Relaxed surfaces of Ba2Ni (C2/m)

Miller indices refer to the conventional cell with roughly a = 16.4 Å, b = 4.4 Å, c = 7.5 Å, beta = 99.8°. A slab's termination, or an adsorbate's site, needn't be the most stable one. Unless it was free, the lattice is the bulk crystal's, which may come from another functional.

A (100) slab with H added as an adsorbate (Ba32HNi16), relaxed in RPBE with the first 24 atoms held:
49
Lattice="8.6286 0 0 0 15.1036 0 0 0 28.7999" pbc="T T F"
Ba 2.157 7.139 6.508
Ba 6.471 7.139 6.508
Ba 2.157 14.69 6.508
Ba 6.471 14.69 6.508
Ba 0 3.143 7.621
Ba 4.314 3.143 7.621
Ba 0 10.694 7.621
Ba 4.314 10.694 7.621
Ni 0 0.223 8.807
Ni 4.314 0.223 8.807
Ni 0 7.775 8.807
Ni 4.314 7.775 8.807
Ni 2.157 1.215 9.091
Ni 6.471 1.215 9.091
Ni 2.157 8.767 9.091
Ni 6.471 8.767 9.091
Ba 2.157 5.924 10.444
Ba 6.471 5.924 10.444
Ba 2.157 13.476 10.444
Ba 6.471 13.476 10.444
Ba 0 1.898 11.542
Ba 4.314 1.898 11.542
Ba 0 9.45 11.542
Ba 4.314 9.45 11.542
Ba 4.323 5.755 14.744
Ba 8.62 5.755 14.744
Ba 0.012 13.299 14.763
Ba 4.302 13.299 14.763
Ba 6.471 1.683 15.86
Ba 2.157 9.289 15.851
Ba 6.471 9.277 15.857
Ba 2.157 1.794 16.043
Ni 6.471 6.439 17.178
Ni 2.157 6.486 17.177
Ni 2.157 13.936 17.237
Ni 6.471 13.91 17.216
Ni 4.323 7.414 17.471
Ni 8.62 7.414 17.471
Ni 4.328 14.896 17.506
Ni 8.615 14.896 17.506
H 2.157 2.859 18.508
Ba 0.066 4.428 18.666
Ba 4.248 4.428 18.666
Ba 0.004 12.017 18.707
Ba 4.31 12.017 18.707
Ba 6.471 0.449 19.824
Ba 2.157 0.624 19.767
Ba 2.157 8.025 19.796
Ba 6.471 7.991 19.791

A (100) slab with H added as an adsorbate (Ba32HNi16), relaxed in RPBE with the first 24 atoms held:
49
Lattice="8.6286 0 0 0 15.1036 0 0 0 28.7999" pbc="T T F"
Ba 2.157 7.139 6.508
Ba 6.471 7.139 6.508
Ba 2.157 14.69 6.508
Ba 6.471 14.69 6.508
Ba 0 3.143 7.621
Ba 4.314 3.143 7.621
Ba 0 10.694 7.621
Ba 4.314 10.694 7.621
Ni 0 0.223 8.807
Ni 4.314 0.223 8.807
Ni 0 7.775 8.807
Ni 4.314 7.775 8.807
Ni 2.157 1.215 9.091
Ni 6.471 1.215 9.091
Ni 2.157 8.767 9.091
Ni 6.471 8.767 9.091
Ba 2.157 5.924 10.444
Ba 6.471 5.924 10.444
Ba 2.157 13.476 10.444
Ba 6.471 13.476 10.444
Ba 0 1.898 11.542
Ba 4.314 1.898 11.542
Ba 0 9.45 11.542
Ba 4.314 9.45 11.542
Ba 0 5.794 14.762
Ba 4.314 5.77 14.765
Ba 0 13.308 14.794
Ba 4.314 13.322 14.751
Ba 2.137 1.748 15.883
Ba 6.492 1.748 15.883
Ba 2.16 9.301 15.851
Ba 6.468 9.301 15.851
Ni 2.151 6.479 17.219
Ni 6.478 6.479 17.219
Ni 2.131 13.99 17.203
Ni 6.498 13.99 17.203
Ni 4.314 7.437 17.498
Ni 0 7.468 17.505
Ni 4.314 14.972 17.48
Ni 0 0.123 17.565
H 0 1.687 17.954
Ba 0 4.52 18.679
Ba 4.314 4.539 18.7
Ba 0 12.082 18.671
Ba 4.314 12.081 18.675
Ba 2.13 0.569 19.76
Ba 6.499 0.569 19.76
Ba 2.156 8.098 19.8
Ba 6.473 8.098 19.8

A (100) slab with Cl added as an adsorbate (Ba32ClNi16), relaxed in RPBE with the first 24 atoms held:
49
Lattice="8.6286 0 0 0 15.1036 0 0 0 28.7999" pbc="T T F"
Ba 2.157 7.139 6.508
Ba 6.471 7.139 6.508
Ba 2.157 14.69 6.508
Ba 6.471 14.69 6.508
Ba 0 3.143 7.621
Ba 4.314 3.143 7.621
Ba 0 10.694 7.621
Ba 4.314 10.694 7.621
Ni 0 0.223 8.807
Ni 4.314 0.223 8.807
Ni 0 7.775 8.807
Ni 4.314 7.775 8.807
Ni 2.157 1.215 9.091
Ni 6.471 1.215 9.091
Ni 2.157 8.767 9.091
Ni 6.471 8.767 9.091
Ba 2.157 5.924 10.444
Ba 6.471 5.924 10.444
Ba 2.157 13.476 10.444
Ba 6.471 13.476 10.444
Ba 0 1.898 11.542
Ba 4.314 1.898 11.542
Ba 0 9.45 11.542
Ba 4.314 9.45 11.542
Ba 0 5.795 14.738
Ba 4.314 5.787 14.74
Ba 0 13.328 14.784
Ba 4.314 13.324 14.767
Ba 2.15 1.755 15.885
Ba 6.479 1.755 15.885
Ba 2.168 9.317 15.851
Ba 6.461 9.317 15.851
Ni 2.153 6.485 17.195
Ni 6.475 6.485 17.195
Ni 2.138 14.003 17.255
Ni 6.491 14.003 17.255
Ni 0 15.008 17.445
Ni 4.314 7.444 17.475
Ni 0 7.477 17.479
Ni 4.314 14.906 17.483
Ba 0 4.542 18.643
Ba 4.314 4.56 18.67
Ba 4.314 12.055 18.667
Ba 0 12.125 18.844
Ba 2.161 8.077 19.789
Ba 6.467 8.077 19.789
Ba 2.101 0.522 19.872
Ba 6.528 0.522 19.872
Cl 0 13.919 21.475

A (100) slab with CO added as an adsorbate (Ba32CNi16O), relaxed in RPBE with the first 24 atoms held:
50
Lattice="8.6286 0 0 0 15.1036 0 0 0 28.7999" pbc="T T F"
Ba 2.157 7.139 6.508
Ba 6.471 7.139 6.508
Ba 2.157 14.69 6.508
Ba 6.471 14.69 6.508
Ba 0 3.143 7.621
Ba 4.314 3.143 7.621
Ba 0 10.694 7.621
Ba 4.314 10.694 7.621
Ni 0 0.223 8.807
Ni 4.314 0.223 8.807
Ni 0 7.775 8.807
Ni 4.314 7.775 8.807
Ni 2.157 1.215 9.091
Ni 6.471 1.215 9.091
Ni 2.157 8.767 9.091
Ni 6.471 8.767 9.091
Ba 2.157 5.924 10.444
Ba 6.471 5.924 10.444
Ba 2.157 13.476 10.444
Ba 6.471 13.476 10.444
Ba 0 1.898 11.542
Ba 4.314 1.898 11.542
Ba 0 9.45 11.542
Ba 4.314 9.45 11.542
Ba 0.022 13.329 14.691
Ba 4.297 13.329 14.691
Ba 0.004 5.73 14.828
Ba 4.313 5.73 14.828
Ba 2.159 9.224 15.774
Ba 6.472 1.751 15.869
Ba 6.473 9.27 15.882
Ba 2.158 1.724 15.976
Ni 2.159 13.966 17.111
Ni 6.473 14.073 17.128
Ni 6.473 6.446 17.283
Ni 2.159 6.493 17.269
Ni -0.001 14.899 17.413
Ni 4.318 14.898 17.412
Ni 4.322 7.44 17.546
Ni 8.624 7.44 17.547
Ba 0.031 11.949 18.643
Ba 4.286 11.948 18.644
Ba 0.022 4.569 18.803
Ba 4.294 4.57 18.803
Ba 6.472 0.436 19.771
Ba 6.473 8.063 19.862
Ba 2.159 8.384 19.858
Ba 2.158 15.038 20.027
O 2.158 11.091 20.375
C 2.158 12.364 20.442

A (100) slab with CO added as an adsorbate (Ba32CNi16O), relaxed in RPBE with the first 24 atoms held:
50
Lattice="8.6286 0 0 0 15.1036 0 0 0 28.7999" pbc="T T F"
Ba 2.157 7.139 6.508
Ba 6.471 7.139 6.508
Ba 2.157 14.69 6.508
Ba 6.471 14.69 6.508
Ba 0 3.143 7.621
Ba 4.314 3.143 7.621
Ba 0 10.694 7.621
Ba 4.314 10.694 7.621
Ni 0 0.223 8.807
Ni 4.314 0.223 8.807
Ni 0 7.775 8.807
Ni 4.314 7.775 8.807
Ni 2.157 1.215 9.091
Ni 6.471 1.215 9.091
Ni 2.157 8.767 9.091
Ni 6.471 8.767 9.091
Ba 2.157 5.924 10.444
Ba 6.471 5.924 10.444
Ba 2.157 13.476 10.444
Ba 6.471 13.476 10.444
Ba 0 1.898 11.542
Ba 4.314 1.898 11.542
Ba 0 9.45 11.542
Ba 4.314 9.45 11.542
Ba 0.052 13.307 14.735
Ba 4.367 13.313 14.743
Ba 4.249 5.795 14.792
Ba 8.576 5.812 14.762
Ba 6.42 9.329 15.83
Ba 2.106 9.352 15.838
Ba 2.254 1.746 16.048
Ba 6.517 1.737 15.975
Ni 2.071 6.553 17.201
Ni 6.339 6.556 17.22
Ni 2.178 13.793 17.206
Ni 6.486 13.872 17.174
Ni 8.528 7.468 17.5
Ni 4.205 7.598 17.499
Ni 0.053 14.865 17.522
Ni 4.281 14.997 17.624
C 4.45 1.67 18.042
O 5.528 2.351 18.522
Ba 8.416 4.539 18.631
Ba 0.006 11.979 18.648
Ba 4.167 4.559 18.742
Ba 4.32 11.972 18.674
Ba 6.491 0.378 19.844
Ba 2.176 0.536 19.801
Ba 2.043 8.087 19.823
Ba 6.375 8.107 19.824

A (100) slab with S added as an adsorbate (Ba32Ni16S), relaxed in RPBE with the first 24 atoms held:
49
Lattice="8.6286 0 0 0 15.1036 0 0 0 28.7999" pbc="T T F"
Ba 2.157 7.139 6.508
Ba 6.471 7.139 6.508
Ba 2.157 14.69 6.508
Ba 6.471 14.69 6.508
Ba 0 3.143 7.621
Ba 4.314 3.143 7.621
Ba 0 10.694 7.621
Ba 4.314 10.694 7.621
Ni 0 0.223 8.807
Ni 4.314 0.223 8.807
Ni 0 7.775 8.807
Ni 4.314 7.775 8.807
Ni 2.157 1.215 9.091
Ni 6.471 1.215 9.091
Ni 2.157 8.767 9.091
Ni 6.471 8.767 9.091
Ba 2.157 5.924 10.444
Ba 6.471 5.924 10.444
Ba 2.157 13.476 10.444
Ba 6.471 13.476 10.444
Ba 0 1.898 11.542
Ba 4.314 1.898 11.542
Ba 0 9.45 11.542
Ba 4.314 9.45 11.542
Ba 0.011 5.807 14.672
Ba 4.303 5.807 14.672
Ba 0.012 13.252 14.869
Ba 4.302 13.252 14.869
Ba 6.471 1.636 15.746
Ba 2.157 1.654 15.717
Ba 6.471 9.302 15.889
Ba 2.157 9.283 16.094
Ni 2.157 6.402 17.094
Ni 6.471 6.55 17.13
Ni 2.157 14.119 17.323
Ni 6.471 14.059 17.291
Ni 0.019 7.311 17.495
Ni 4.295 7.311 17.495
Ni 4.32 15.086 17.578
Ni 8.623 15.086 17.578
Ba 4.344 4.323 18.504
Ba 8.599 4.323 18.504
Ba 0.026 12.192 18.839
Ba 4.289 12.192 18.839
Ba 6.471 8.063 19.757
Ba 6.471 0.558 19.87
Ba 2.157 0.964 19.932
Ba 2.157 7.282 20.035
S 2.157 4.107 20.556

A (100) slab with S added as an adsorbate (Ba32Ni16S), relaxed in RPBE with the first 24 atoms held:
49
Lattice="8.6286 0 0 0 15.1036 0 0 0 28.7999" pbc="T T F"
Ba 2.157 7.139 6.508
Ba 6.471 7.139 6.508
Ba 2.157 14.69 6.508
Ba 6.471 14.69 6.508
Ba 0 3.143 7.621
Ba 4.314 3.143 7.621
Ba 0 10.694 7.621
Ba 4.314 10.694 7.621
Ni 0 0.223 8.807
Ni 4.314 0.223 8.807
Ni 0 7.775 8.807
Ni 4.314 7.775 8.807
Ni 2.157 1.215 9.091
Ni 6.471 1.215 9.091
Ni 2.157 8.767 9.091
Ni 6.471 8.767 9.091
Ba 2.157 5.924 10.444
Ba 6.471 5.924 10.444
Ba 2.157 13.476 10.444
Ba 6.471 13.476 10.444
Ba 0 1.898 11.542
Ba 4.314 1.898 11.542
Ba 0 9.45 11.542
Ba 4.314 9.45 11.542
Ba 0 5.771 14.733
Ba 0 13.347 14.743
Ba 4.314 5.759 14.77
Ba 4.314 13.317 14.755
Ba 2.164 1.765 15.882
Ba 6.464 1.765 15.882
Ba 2.153 9.282 15.862
Ba 6.476 9.282 15.862
Ni 2.154 6.454 17.192
Ni 6.475 6.454 17.192
Ni 2.147 14.026 17.203
Ni 6.482 14.026 17.203
Ni 0 7.409 17.314
Ni 4.314 7.315 17.491
Ni 0 15.022 17.491
Ni 4.314 14.956 17.489
Ba 4.314 4.545 18.738
Ba 0 12.112 18.654
Ba 4.314 12.094 18.676
Ba 0 4.556 18.85
Ba 2.16 0.499 19.812
Ba 6.468 0.499 19.812
Ba 2.039 8.035 19.957
Ba 6.59 8.035 19.957
S 0 6.316 21.22

A (100) slab with CH3 added as an adsorbate (Ba32CH3Ni16), relaxed in RPBE with the first 24 atoms held:
52
Lattice="8.6286 0 0 0 15.1036 0 0 0 28.7999" pbc="T T F"
Ba 2.157 7.139 6.508
Ba 6.471 7.139 6.508
Ba 2.157 14.69 6.508
Ba 6.471 14.69 6.508
Ba 0 3.143 7.621
Ba 4.314 3.143 7.621
Ba 0 10.694 7.621
Ba 4.314 10.694 7.621
Ni 0 0.223 8.807
Ni 4.314 0.223 8.807
Ni 0 7.775 8.807
Ni 4.314 7.775 8.807
Ni 2.157 1.215 9.091
Ni 6.471 1.215 9.091
Ni 2.157 8.767 9.091
Ni 6.471 8.767 9.091
Ba 2.157 5.924 10.444
Ba 6.471 5.924 10.444
Ba 2.157 13.476 10.444
Ba 6.471 13.476 10.444
Ba 0 1.898 11.542
Ba 4.314 1.898 11.542
Ba 0 9.45 11.542
Ba 4.314 9.45 11.542
Ba 8.624 5.749 14.745
Ba 4.31 5.776 14.725
Ba 4.31 13.323 14.773
Ba 8.624 13.334 14.76
Ba 2.145 1.756 15.873
Ba 6.475 1.756 15.873
Ba 2.156 9.295 15.85
Ba 6.464 9.295 15.85
Ni 2.147 6.437 17.2
Ni 6.47 6.437 17.2
Ni 2.158 14.013 17.22
Ni 6.46 14.013 17.22
Ni 4.308 7.348 17.442
Ni 8.623 7.415 17.351
Ni 4.309 15.009 17.503
Ni 8.624 14.99 17.485
Ba 4.309 4.482 18.624
Ba 4.31 12.089 18.704
Ba 8.624 12.087 18.678
Ba 8.623 4.65 18.893
Ba 2.147 0.526 19.805
Ba 6.472 0.526 19.805
Ba 2.04 7.994 19.849
Ba 6.579 7.994 19.849
C 8.625 6.388 21.378
H 0.871 5.761 21.669
H 7.749 5.766 21.674
H 0.001 7.21 22.13

A (100) slab with O2H added as an adsorbate (Ba32HNi16O2), relaxed in RPBE with the first 24 atoms held:
51
Lattice="8.6286 0 0 0 15.1036 0 0 0 28.7999" pbc="T T F"
Ba 2.157 7.139 6.508
Ba 6.471 7.139 6.508
Ba 2.157 14.69 6.508
Ba 6.471 14.69 6.508
Ba 0 3.143 7.621
Ba 4.314 3.143 7.621
Ba 0 10.694 7.621
Ba 4.314 10.694 7.621
Ni 0 0.223 8.807
Ni 4.314 0.223 8.807
Ni 0 7.775 8.807
Ni 4.314 7.775 8.807
Ni 2.157 1.215 9.091
Ni 6.471 1.215 9.091
Ni 2.157 8.767 9.091
Ni 6.471 8.767 9.091
Ba 2.157 5.924 10.444
Ba 6.471 5.924 10.444
Ba 2.157 13.476 10.444
Ba 6.471 13.476 10.444
Ba 0 1.898 11.542
Ba 4.314 1.898 11.542
Ba 0 9.45 11.542
Ba 4.314 9.45 11.542
Ba 0.028 5.862 14.745
Ba 0.089 13.284 14.749
Ba 4.344 13.298 14.741
Ba 4.383 5.798 14.82
Ba 6.529 1.626 15.792
Ba 2.214 9.364 15.871
Ba 6.51 9.358 15.899
Ba 2.206 1.853 16.159
Ni 6.519 6.591 17.213
Ni 2.196 6.666 17.199
Ni 2.226 13.943 17.232
Ni 6.522 13.874 17.17
Ni 0.03 14.782 17.416
Ni 0.032 7.532 17.475
Ni 4.367 7.489 17.528
Ni 4.406 14.816 17.461
O 2.194 2.951 18.499
Ba 0.208 4.442 18.622
Ba 0.061 12.091 18.794
Ba 4.349 12.053 18.757
Ba 4.26 4.287 18.888
Ba 6.51 8.046 19.849
Ba 2.193 8.11 19.84
Ba 6.435 0.586 19.868
Ba 2.315 0.916 19.867
O 4.55 2.185 20.75
H 4.645 2.507 21.663

A (100) slab with H added as an adsorbate (Ba16HNi8), relaxed in RPBE with the first 12 atoms held:
25
Lattice="8.6286 0 0 0 15.1036 0 0 0 20.8105" pbc="T T F"
Ba 2.157 7.399 6.672
Ba 6.471 7.399 6.672
Ba 2.157 14.95 6.672
Ba 6.471 14.95 6.672
Ba 0 3.385 7.771
Ba 4.314 3.385 7.771
Ba 0 10.937 7.771
Ba 4.314 10.937 7.771
Ni 0 0.464 9.001
Ni 4.314 0.464 9.001
Ni 0 8.016 9.001
Ni 4.314 8.016 9.001
Ni 2.158 1.464 9.292
Ni 6.471 1.464 9.292
Ni 2.171 9.001 9.295
Ni 6.457 9.001 9.295
H 0 11.995 10.229
Ba 2.085 13.559 10.502
Ba 6.543 13.559 10.502
Ba 2.159 6.121 10.562
Ba 6.47 6.121 10.562
Ba 0 2.038 11.645
Ba 4.314 2.035 11.628
Ba 0 9.817 11.559
Ba 4.314 9.64 11.67

A (100) slab with H added as an adsorbate (Ba16HNi8), relaxed in RPBE with the first 12 atoms held:
25
Lattice="8.6286 0 0 0 15.1036 0 0 0 20.8105" pbc="T T F"
Ba 2.157 7.399 6.672
Ba 6.471 7.399 6.672
Ba 2.157 14.95 6.672
Ba 6.471 14.95 6.672
Ba 0 3.385 7.771
Ba 4.314 3.385 7.771
Ba 0 10.937 7.771
Ba 4.314 10.937 7.771
Ni 0 0.464 9.001
Ni 4.314 0.464 9.001
Ni 0 8.016 9.001
Ni 4.314 8.016 9.001
Ni 6.471 1.485 9.304
Ni 2.157 9.049 9.305
Ni 6.471 9.04 9.307
Ni 2.157 1.713 9.373
H 2.157 3.265 9.832
Ba 2.157 6.109 10.53
Ba 6.471 6.126 10.543
Ba 2.157 13.706 10.532
Ba 6.471 13.683 10.572
Ba 0.023 2.156 11.609
Ba 4.292 2.156 11.609
Ba 0.006 9.683 11.621
Ba 4.308 9.683 11.621
